Relaxed surfaces of La3YSi4O13 (P-1)

Miller indices refer to the conventional cell with roughly a = 6.8 Å, b = 6.9 Å, c = 12.2 Å, alpha = 94.3°, beta = 90.5°, gamma = 91.7°. A slab's termination, or an adsorbate's site, needn't be the most stable one. Unless it was free, the lattice is the bulk crystal's, which may come from another functional.

A (1-10) slab (18 La, 78 O, 24 Si and 6 Y atoms), relaxed in r2SCAN:
126
Lattice="9.7641 0 0 -0.7062 12.3411 0 0 0 30.3472" pbc="T T F"
O 2.785 3.802 7.589
O 3.095 1.037 8.315
O 0.691 2.177 8.259
Si 2.325 2.404 8.382
O -0.466 10.052 8.413
O 2.023 8.622 8.79
Si 2.619 4.776 8.92
O 1.212 5.529 9.022
La 1.675 11.008 8.97
Si 6.834 5.007 9.072
La -0.103 7.852 9.182
O 8.125 0.973 9.325
Si 9.628 1.527 9.529
O 3.741 5.755 9.542
O 8.242 5.558 9.653
O 2.539 3.318 9.883
Y 3.596 8.036 10.046
La 7.931 10.88 10
O 0.779 0.264 10.081
O 3.944 10.208 10.12
O 6.162 4.061 10.282
O 7.584 8.494 10.56
O -0.095 2.605 10.727
La 6.292 1.745 10.83
Y 0.196 4.749 10.835
O 0.577 9.947 10.822
O 4.122 0.248 11.148
Si 4.272 11.22 11.346
O 5.862 11.701 11.31
O 0.291 6.953 11.412
O 5.33 7.362 11.514
La 4.419 4.96 11.796
Si 6.924 7.727 11.823
La 2.043 1.543 11.922
O 2.675 7.949 12.043
Si 0.248 10.388 12.33
O 1.973 4.647 12.392
O 8.472 10.9 12.35
O 4.628 2.677 12.522
O 8.448 4.426 12.621
Si 1.2 7.531 12.616
O 7.535 1.84 12.826
O 4.145 10.521 12.818
O 1.189 11.562 12.906
Si 7.59 5.808 13.098
O 6.824 8.69 13.202
O 0.414 8.93 13.218
O 0.299 2.326 13.399
Si 8.555 2.938 13.449
O 6.097 5.313 13.526
La 6.663 11.664 13.712
Si 1.906 5.568 13.778
La 4.435 8.343 13.843
Si 4.59 2.052 14.042
O 3.51 5.88 14.077
O 3.014 1.592 14.207
O 5.443 0.695 14.34
O 8.331 6.386 14.433
La 2.78 11.459 14.692
Y 8.457 8.576 14.805
O 8.27 3.338 15.007
O 1.215 4.806 15.032
O 5.073 3.081 15.181
O 8.518 10.698 15.166
O 2.612 8.973 15.315
O 5.321 10.441 15.341
Y 5.134 5.203 15.542
La 1.048 2.32 15.655
O 5.261 7.393 15.914
O 8.855 0.743 16.008
O 0.814 12.187 16.14
O 0.317 7.899 16.271
Si 9.002 11.727 16.305
La 9.157 5.436 16.504
La 6.928 2.115 16.636
Si 1.921 8.211 16.569
O 7.494 8.466 16.822
Si 5.036 10.841 16.898
O 3.528 11.453 16.948
O 3.413 4.849 17.129
O 6.767 5.089 17.145
Si 6.002 7.971 17.249
O 2.638 2.217 17.441
O 9.446 3.258 17.529
O 6.056 11.939 17.521
Si 2.627 6.248 17.732
O 5.143 9.353 17.727
O 8.964 11.102 17.825
O 5.119 2.879 17.997
Si 3.58 3.391 18.017
O 1.855 9.132 17.955
O 1.152 5.83 18.305
La 1.785 12.236 18.425
Si 6.668 6.052 18.524
La 9.172 8.819 18.552
O 8.261 6.417 18.833
O 3.536 6.826 18.936
O 7.729 2.078 19.037
Si 9.319 2.559 19.001
O 0.412 1.189 19.199
O 3.251 3.832 19.526
Y 3.632 9.03 19.512
La 7.3 12.034 19.517
O 3.922 11.174 19.62
O 6.007 5.285 19.788
O 7.429 9.718 20.065
O -0.117 3.571 20.228
O 3.755 1.174 20.266
La 5.661 2.899 20.347
Y 0.232 5.743 20.302
O 1.288 10.461 20.464
O 5.35 8.221 20.694
O 0.086 8.024 20.806
Si 3.963 12.252 20.818
O 6.173 0.465 21.022
La 3.931 5.927 21.166
O 2.616 8.25 21.325
Si 6.758 8.772 21.275
La 2.153 2.771 21.377
Si 1.208 9.003 21.427
O 1.805 5.157 21.557
O 4.293 3.727 21.934
O 1.439 0.401 22.033
Si 1.503 11.375 21.965
O 3.137 11.602 22.088
O 1.043 9.977 22.758
